Relaxed structures: amorphous Ga72Sn18Zn10 oxide

A learned potential made each cell by melting and quenching, and DFT then relaxed it at 0 K.

A cell of the glass, with its volume free (Ga28O60Sn7Zn4), relaxed in r2SCAN+rVV10:
99
Lattice="10.648 0 0 0 10.648 0 0 0 10.648" pbc="T T T"
O 6.134 8.119 0.044
O 6.539 2.812 0.097
Ga 10.483 5.888 0.11
O 0.91 10.235 0.096
O 3.252 8.471 0.746
O 3.857 3.654 0.912
Ga 5.668 4.256 0.879
Ga 0.599 1.673 0.975
O 9.298 1.45 1.105
Ga 3.057 5.29 1.063
O 9.044 9.164 1.113
O 1.446 5.945 1.405
Ga 4.922 7.924 1.485
Ga 2.078 9.672 1.502
Zn 3.528 1.852 1.553
O 9.644 6.197 1.748
O 0.553 3.301 1.832
O 4.575 6.064 1.765
O 1.968 0.806 2.032
Sn 8.573 0.099 2.352
O 6.702 6.872 2.445
Sn 8.471 7.65 2.411
O 6.177 3.999 2.679
O 1.358 8.536 2.762
Ga 0.57 6.738 2.86
O 4.691 8.98 2.959
O 4.623 1.537 3.123
O 7.524 9.272 3.185
Ga 0.061 3.603 3.529
O 7.532 1.225 3.588
Ga 6.158 2.414 3.644
O 10.067 0.161 3.698
Sn 5.678 5.706 3.67
O 9.83 7.791 3.818
O 0.397 5.405 4.201
Ga 5.997 9.136 4.197
Ga 0.7 9.52 4.187
O 3.857 5.642 4.324
O 9.161 3.027 4.457
Ga 3.848 0.707 4.554
O 1.261 2.988 4.833
O 2.171 10.636 4.831
O 7.175 5.301 4.952
Ga 9.144 1.179 5.091
O 5.295 10.456 5.369
O 6.188 2.678 5.521
Zn 10.143 6.731 5.541
O 6.059 7.738 5.454
O 0.811 8.341 5.607
O 3.557 2.1 5.823
Ga 8.077 3.817 5.893
O 8.053 10.329 5.89
Ga 1.724 1.545 6.034
Ga 3.382 6.169 5.98
Ga 0.874 4.345 6.052
O 10.592 0.828 6.277
O 3.523 8.004 6.429
Ga 7.089 6.361 6.547
Sn 6.607 0.858 6.635
O 9.777 4.664 6.621
O 8.699 7.226 6.645
O 8.365 2.065 6.78
O 1.832 5.704 6.757
Ga 4.574 3.16 6.913
O 4.685 5.074 6.921
Ga 5.206 8.465 7.009
Zn 8.954 9.046 7.032
Sn 1.84 9.127 7.09
O 1.061 2.924 7.422
O 2.243 0.391 7.495
O 7.436 4.731 7.495
O 5.942 9.906 7.915
Sn 10.127 1.712 8.044
O 5.632 1.982 7.997
O 5.991 7.065 8.044
O 0.004 9.207 7.988
Ga 9.127 4.749 8.429
O 3.601 3.565 8.668
Ga 4.514 5.284 8.797
O 2.809 8.891 8.809
Ga 1.77 3.607 9.042
O 8.209 8.518 9.124
O 9.166 0.425 9.223
O 9.07 3.012 9.191
Zn 2.421 0.32 9.422
O 0.41 4.818 9.373
Ga 7.087 6.791 9.622
Ga 6.713 9.502 9.585
Ga 5.376 1.649 9.821
O 1.102 2.007 9.822
O 8.716 5.917 9.823
O 3.128 5.975 9.868
Sn 10.005 9.245 9.883
O 5.891 5.348 10.039
Ga 2.327 7.636 10.004
O 0.478 7.578 10.225
Ga 8.156 1.83 10.306
O 6.788 0.45 10.406
O 3.898 0.91 10.496

A cell of the glass, with its volume free (Ga28O60Sn7Zn4), relaxed in r2SCAN+rVV10:
99
Lattice="10.6633 0 0 0 10.6633 0 0 0 10.6633" pbc="T T T"
O 5.464 1.477 0.042
Ga 1.386 3.453 0.099
O 2.357 5.175 0.125
O 7.991 5.029 0.322
O 4.015 7.645 0.31
O 2.716 2.287 0.734
Ga 0.5 8.963 0.717
O 0.92 0.157 0.762
O 10.397 2.724 0.807
Ga 9.891 0.864 0.929
Ga 6.928 1.21 1.022
Sn 4.196 5.718 0.97
O 10.634 7.057 0.965
O 9.349 9.516 0.97
O 3.711 10.155 1.327
O 5.973 6.372 1.64
O 4.59 3.851 1.66
Ga 2.452 0.735 1.764
O 7.448 2.721 1.946
O 6.708 10.291 1.99
Ga 3.51 8.43 2.08
Sn 7.346 5.123 2.239
O 1.637 8.666 2.307
Sn 8.155 8.87 2.43
O 3.37 6.568 2.616
O 8.402 6.867 2.736
Ga 0.472 7.259 2.723
O 9.477 0.837 2.799
O 8.994 4.306 3.193
O 4.337 1.397 3.29
O 1.007 5.586 3.252
Ga 4.67 3.203 3.398
O 1.674 0.739 3.497
O 10.03 8.705 3.566
Sn 8.495 2.403 3.683
O 4.472 8.826 3.726
O 6.21 4.276 3.764
Ga 0.053 10.463 3.819
Sn 5.584 10.53 3.822
O 2.965 3.79 4.091
Ga 10.511 4.594 4.231
Ga 2.754 5.765 4.168
O 7.045 8.882 4.153
O 7.07 1.171 4.304
O 0.158 2.794 4.523
Ga 2.031 2.247 4.583
Zn 8.732 7.071 4.637
Ga 5.588 7.727 4.87
O 4.467 6.136 5.187
O 1.893 6.876 5.441
O 10.033 0.293 5.464
Ga 5.94 4.904 5.514
O 9.948 5.748 5.521
O 7.059 6.43 5.488
O 8.067 3.04 5.658
O 5.061 3.124 5.747
O 5.306 0.253 5.849
Ga 6.468 1.88 5.953
O 9.27 8.012 6.292
O 1.849 1.663 6.372
Ga 10.568 1.872 6.435
Ga 0.353 7.132 6.509
O 5.803 8.361 6.635
Zn 8.823 4.5 6.75
Zn 3.225 6.48 6.85
O 10.469 3.592 7.04
Ga 9.658 9.82 6.974
O 0.723 8.984 7.12
O 2.839 4.598 7.215
O 5.921 4.743 7.444
Sn 7.516 7.534 7.365
Ga 6.075 10.133 7.399
Ga 4.391 3.684 7.472
O 6.775 1.262 7.682
O 7.94 9.494 7.805
O 9.825 0.88 7.908
Ga 1.11 4.395 8.026
O 8.385 5.852 8.046
O 0.904 6.268 8.09
O 3.446 7.825 8.127
Ga 2.488 1.569 8.151
Ga 2.038 8.996 8.391
Ga 8.261 1.49 8.702
O 4.1 2.363 8.678
O 2.707 10.614 8.907
O 1.44 2.802 8.999
O 8.158 3.347 9.026
O 6.385 7.045 9.084
O 5.437 9.698 9.086
Sn 6.883 5.072 9.232
Ga 4.83 7.992 9.338
O 0.08 4.725 9.877
O 1.267 8.262 9.878
O 5.035 4.623 9.963
Ga 0.94 6.404 10.125
Zn 4.265 0.02 10.2
O 8.374 1.042 10.5
Ga 9.269 3.805 10.476
Ga 4.39 2.925 10.635

A cell of the glass, with its volume free (Ga28O60Sn7Zn4), relaxed in r2SCAN+rVV10:
99
Lattice="10.4866 0 0 0 10.4866 0 0 0 10.4866" pbc="T T T"
O 6.577 2.08 0.267
O 8.1 10.204 0.347
O 3.399 5.032 0.415
O 1.403 7.221 0.441
Zn 0.788 1.243 0.625
O 5.024 10.301 0.649
O 8.456 5.018 0.699
Sn 10.297 5.959 0.923
O 6.641 7.55 1.057
Zn 1.741 9 1.102
Ga 2.103 3.991 1.181
O 9.435 2.152 1.346
O 10.451 9.85 1.271
Ga 4.855 8.45 1.434
Sn 7.673 3.319 1.526
O 5.878 4.249 1.571
O 1.643 2.347 1.877
Ga 5.698 0.934 1.951
Sn 8.838 0.328 2.213
O 0.689 4.705 2.309
O 3.143 9.219 2.343
O 9.528 7.077 2.491
Ga 7.731 7.507 2.53
O 4.438 6.985 2.571
O 7.24 1.484 2.723
Ga 10.457 2.845 2.941
Ga 5.245 5.349 2.898
O 4.342 1.661 3.077
O 8.692 3.77 3.207
O 3.339 4.451 3.171
O 8.081 9.225 3.237
O 5.527 9.752 3.246
O 1.56 6.81 3.478
O 6.875 6.282 3.618
O 9.952 1.043 3.712
Ga 3.24 7.374 3.899
Sn 3.652 10.435 3.933
Ga 1.693 4.961 4.02
Ga 4.251 3.156 4.206
O 5.846 4.048 4.236
Ga 10.361 7.239 4.172
O 0.815 3.377 4.522
Ga 6.86 9.678 4.605
O 2.031 0.834 4.739
Sn 7.741 4.741 4.661
Ga 0.423 10.434 4.889
O 9.485 5.768 5.024
O 3.108 8.804 4.988
O 10.291 8.784 5.072
O 4.129 6.251 5.248
O 6.938 8.215 5.737
O 4.724 0.075 5.784
O 7.375 0.551 5.773
O 3.376 3.211 5.787
O 1.55 5.724 5.804
Ga 1.631 2.46 5.936
O 8.208 3.318 6.02
Ga 5.677 6.891 6.037
O 10.447 0.977 6.476
Ga 8.715 1.609 6.465
O 6.919 5.549 6.458
Ga 10.333 5.256 6.655
Ga 3.602 9.318 6.757
Ga 3.059 5.827 6.852
Ga 5.921 0.705 7.054
O 0.715 3.666 7.206
Zn 8.141 7.566 7.188
O 1.792 9.395 7.189
O 9.933 7.001 7.287
O 4.616 7.802 7.3
O 5.662 2.521 7.427
O 2.459 1.626 7.475
Ga 3.824 2.948 7.758
Sn 7.231 3.921 7.786
Ga 0.797 7.987 7.897
O 3.881 4.757 8.042
O 9.079 4.69 8.237
Sn 1.067 0.451 8.279
O 8.163 2.027 8.259
O 2.172 6.81 8.275
O 4.299 10.141 8.363
O 6.739 10.167 8.406
O 6.985 7.505 8.738
Ga 5.476 8.597 8.827
O 10.286 9.375 8.765
Ga 10.426 3.563 8.9
O 0.105 1.789 9.374
O 6.455 4.81 9.38
Ga 7.425 0.923 9.585
O 3.892 2.413 9.666
Ga 3.84 0.598 9.894
Ga 2.905 6.546 9.976
O 2.085 0 10.105
Ga 7.395 6.327 10.149
O 0.763 4.521 10.247
O 4.273 7.863 10.186
Zn 4.963 3.943 10.313
O 9.168 7.232 10.27
Ga 9.44 9.017 10.348

A cell of the glass, with its volume free (Ga28O60Sn7Zn4), relaxed in r2SCAN+rVV10:
99
Lattice="10.5735 0 0 0 10.5735 0 0 0 10.5735" pbc="T T T"
O 2.966 3.665 0.011
O 8.247 1.045 0.461
O 4.596 6.601 0.477
O 5.022 0.807 0.784
O 8.575 3.575 0.785
O 7.165 8.521 0.755
Ga 9.852 1.891 1.009
Ga 2.922 5.74 1.082
Sn 4.331 2.657 1.237
O 2.103 9.754 1.218
Zn 6.789 10.505 1.346
Ga 9.961 4.905 1.479
Ga 5.997 7.317 1.518
Ga 0.222 9.194 1.507
O 10.568 0.409 1.879
O 1.134 5.382 2.055
O 0.074 3.129 2.247
O 3.621 4.454 2.325
Ga 3.348 8.882 2.268
O 2.713 1.996 2.419
Ga 7.576 3.815 2.386
O 5.167 8.878 2.379
O 2.974 7.083 2.544
O 5.929 2.966 2.556
Ga 1.925 3.689 2.812
O 8.624 5.32 2.751
Ga 1.592 0.604 2.93
O 6.087 6.088 2.923
O 10.405 8.126 2.868
O 7.012 0.279 3.28
O 8.342 2.506 3.498
Zn 1.17 6.874 3.452
Zn 4.273 5.975 3.623
O 2.473 9.717 3.699
O 7.581 8.188 3.943
Ga 10.085 2.741 4.123
Sn 6.444 1.974 4.332
Sn 6.011 9.442 4.253
O 0.478 1.117 4.389
Sn 7.598 6.205 4.386
O 1.372 3.61 4.542
Zn 9.429 8.599 4.489
O 4.914 0.564 4.777
O 7.077 4.259 5.027
O 4.53 8.275 4.995
O 9.414 6.661 5.189
O 1.736 7.352 5.236
O 4.869 2.963 5.39
O 3.846 5.36 5.369
Ga 2.801 8.894 5.38
O 9.738 3.781 5.678
O 6.33 6.424 6.009
O 10.207 9.411 6.014
Ga 0.649 0.352 6.111
O 7.4 1.666 6.135
Ga 5.421 4.681 6.086
Sn 3.886 1.498 6.329
O 6.541 9.416 6.313
O 2.499 10.552 6.261
Ga 1.069 3.413 6.368
Ga 2.649 6.211 6.434
Ga 10.217 6.078 6.7
Ga 5.463 7.9 6.693
Sn 8.099 3.497 6.814
O 0.118 1.884 7.004
O 1.241 5.146 7.013
O 3.458 7.713 7.224
Ga 6.908 0.313 7.439
O 2.577 2.745 7.406
O 6.305 4.018 7.6
O 8.924 5.186 7.712
O 5.056 0.978 7.804
O 0.326 7.395 7.889
Ga 9.855 9.014 7.856
O 8.686 10.498 8.039
O 4.184 5.414 8.38
O 0.634 10.301 8.423
O 5.778 7.768 8.542
Ga 9.893 1.257 8.584
O 8.398 2.521 8.594
O 8.552 7.864 8.756
Ga 5.645 4.704 9.208
Sn 3.941 7.241 9.2
Ga 2.128 2.597 9.319
Ga 8.42 6.044 9.255
O 6.468 10.37 9.309
Ga 7.094 8.668 9.502
Ga 4.633 0.241 9.56
O 3.576 9.171 9.61
O 2.871 0.982 9.677
Ga 0.528 7.012 9.689
Ga 1.863 9.958 9.825
O 0.312 2.168 9.939
O 6.918 5.673 10.128
O 2.219 6.542 10.106
Ga 7.47 2.494 10.184
O 5.747 3.166 10.293
O 0.283 8.716 10.337
O 9.899 5.839 10.423

A cell of the glass, with its volume free (Ga28O60Sn7Zn4), relaxed in r2SCAN+rVV10:
99
Lattice="10.5913 0 0 0 10.5913 0 0 0 10.5913" pbc="T T T"
O 8.707 0.427 0.046
Sn 4.321 4.238 0.372
O 1.945 7.892 0.48
O 4.656 2.198 0.692
O 4.314 10.149 0.726
O 8.55 3.162 0.774
O 0.441 5.421 0.784
Ga 8.009 9.282 0.866
O 1.482 10.374 0.973
Ga 6.857 6.39 1.057
Ga 0.782 1.435 1.157
Zn 9.976 6.999 1.273
O 6.665 8.137 1.636
Ga 8.186 1.538 1.674
O 5.777 5.01 1.698
Sn 2.888 9.003 1.816
O 6.873 0.292 1.851
O 8.422 5.932 1.93
O 1.661 2.8 2.028
Ga 5.082 0.694 2.086
O 3.269 4.636 2.146
Ga 1.322 4.703 2.242
O 9.377 8.728 2.181
O 9.914 1.197 2.308
Ga 8.66 4.196 2.339
O 4.131 7.468 2.513
O 7.605 2.836 3.082
O 10.244 4.23 3.295
Sn 4.616 5.629 3.313
O 1.193 6.289 3.32
Ga 5.657 8.418 3.279
O 4.386 9.933 3.293
O 4.626 2.001 3.37
Ga 2.798 2.368 3.422
O 1.941 8.808 3.598
O 1.915 0.754 3.735
Ga 0.038 0.647 3.883
Ga 8.757 8.462 3.861
Ga 6.181 2.699 4.21
O 5.976 6.792 4.24
O 7.088 9.215 4.217
Sn 10.385 5.777 4.637
O 5.348 4.241 4.732
Ga 2.346 7.326 4.681
Ga 2.925 10.036 4.733
O 3.28 5.743 4.839
O 8.782 6.869 4.758
O 9.436 10.033 4.776
O 2.367 3.263 4.964
O 10.281 1.77 5.32
O 6.679 1.464 5.496
O 3.707 8.429 5.574
Ga 7.518 10.365 5.583
O 0.9 7.043 5.864
Zn 6.426 6.043 5.953
O 1.262 9.842 6.022
Ga 0.881 2.946 6.141
O 10.237 4.458 6.139
O 3.515 0.555 6.215
Sn 3.702 4.276 6.219
Ga 10.323 0.258 6.508
Ga 5.213 1.027 6.72
O 6.042 9.928 6.734
O 4.991 2.866 7.014
Ga 4.942 8.441 6.992
O 7.396 4.711 7.157
O 4.665 5.708 7.178
O 8.643 10.425 7.204
O 2.088 3.737 7.415
O 0.879 1.444 7.539
Ga 9.152 5.129 7.493
O 6.397 7.383 7.605
Ga 0.492 7.604 7.576
O 9.302 6.987 7.729
Sn 2.312 10.293 7.682
Ga 6.513 3.271 8.055
O 3.7 8.933 8.339
O 8.121 2.348 8.542
O 0.711 9.256 8.461
O 1.596 6.553 8.613
O 5.801 1.097 8.71
Ga 5.629 5.934 8.791
Sn 7.683 0.35 8.903
Ga 1.845 2.546 8.882
O 10.105 4.45 8.931
Ga 8.007 7.698 8.928
O 2.955 1.06 9.036
O 5.69 4.103 9.444
Zn 3.082 7.49 9.558
O 7.08 9.196 9.611
Ga 1.118 5.203 9.699
Ga 9.387 2.98 9.772
O 7.219 6.276 9.835
Ga 4.47 0.856 10.014
O 2.506 3.946 10.004
O 0.406 2.146 10.086
O 4.37 6.201 10.157
O 9.325 8.152 10.325
Zn 0.477 9.115 10.429

A cell of the glass, with its volume free (Ga28O60Sn7Zn4), relaxed in r2SCAN+rVV10:
99
Lattice="10.5332 0 0 0 10.5332 0 0 0 10.5332" pbc="T T T"
Ga 5.716 9.951 0.038
Ga 3.395 1.262 0.085
Sn 10.48 1.788 0.195
O 8.959 5.663 0.447
Ga 7.877 7.254 0.388
O 5.952 8.208 0.484
O 9.886 10.419 0.469
O 8.643 2.981 0.565
O 4.186 5.635 0.624
Ga 6.818 2.061 0.822
O 5.18 0.986 0.936
Zn 1.741 8.822 0.963
O 1.727 6.861 1.058
Ga 4.284 3.864 1.273
O 2.773 10.402 1.26
Sn 10.026 4.4 1.46
O 2.959 2.589 1.559
Ga 5.206 6.914 1.56
O 6.013 3.483 1.806
O 8.285 8.273 1.918
O 7.618 0.735 1.989
O 0.199 2.436 2.113
Sn 9.279 9.974 2.357
O 0.456 8.906 2.487
O 6.643 6.331 2.57
O 0.923 4.91 2.736
Ga 2.347 6.214 2.733
O 3.91 7.344 2.81
Ga 3.547 0.116 2.881
Ga 2.039 2.988 3.101
Zn 7.041 4.479 3.155
O 3.422 4.569 3.169
O 5.209 9.797 3.195
O 9.024 4.301 3.262
Ga 6.735 0.416 3.616
Ga 7.676 7.612 3.592
O 10.144 0.558 3.834
Ga 9.699 2.4 3.832
O 3.081 1.558 4.025
Ga 10.287 5.674 4.205
Ga 1.101 8.629 4.169
O 2.786 9.427 4.192
O 8.072 9.688 4.151
O 1.396 6.793 4.275
O 7.973 2.079 4.405
O 0.86 2.944 4.533
O 9.083 6.969 4.503
Sn 4.491 8.347 4.542
O 5.601 1.307 4.755
Ga 4.279 4.888 4.805
O 5.991 4.256 4.852
O 6.416 7.926 4.961
O 4.126 6.606 5.467
Ga 9.36 10.418 5.497
Ga 6.571 2.652 5.558
O 0.198 9.116 5.679
Sn 3.876 1.009 5.812
O 10.154 4.796 5.889
O 2.868 4.493 6.048
Ga 1.17 3.786 6.109
O 4.658 9.69 6.175
O 10.12 1.367 6.46
Ga 7.072 8.37 6.636
O 4.809 2.293 7.039
O 8.254 9.744 7.003
O 2.54 0.255 7.146
O 7.38 2.146 7.102
Ga 3.209 6.056 7.108
O 7.596 6.604 7.12
O 2.545 7.85 7.117
Ga 9.254 5.802 7.24
Ga 0.703 8.29 7.266
Ga 9.085 2.536 7.524
O 1.231 2.9 7.701
O 4.859 5.435 7.828
Ga 0.957 0.941 7.872
O 0.08 6.751 7.85
O 5.686 8.246 7.991
Sn 3.79 9.183 8.018
O 8.87 4.249 8.257
Zn 6.154 1.339 8.377
Ga 6.209 6.513 8.387
O 0.329 9.72 8.394
Zn 4.958 3.668 8.492
O 2.367 5.414 8.754
O 9.591 1.425 8.937
Sn 8.927 9.937 9.061
O 4.506 0.126 9.203
Ga 2.005 3.63 9.23
O 8.468 8.108 9.441
O 6.497 3.009 9.631
O 7.168 0.234 9.691
O 1.67 1.349 9.718
O 3.134 8.289 9.746
O 3.705 3.106 9.852
Ga 7.886 4.341 9.879
O 6.768 5.879 9.987
Ga 2.807 6.521 10.145
O 0.581 3.742 10.395
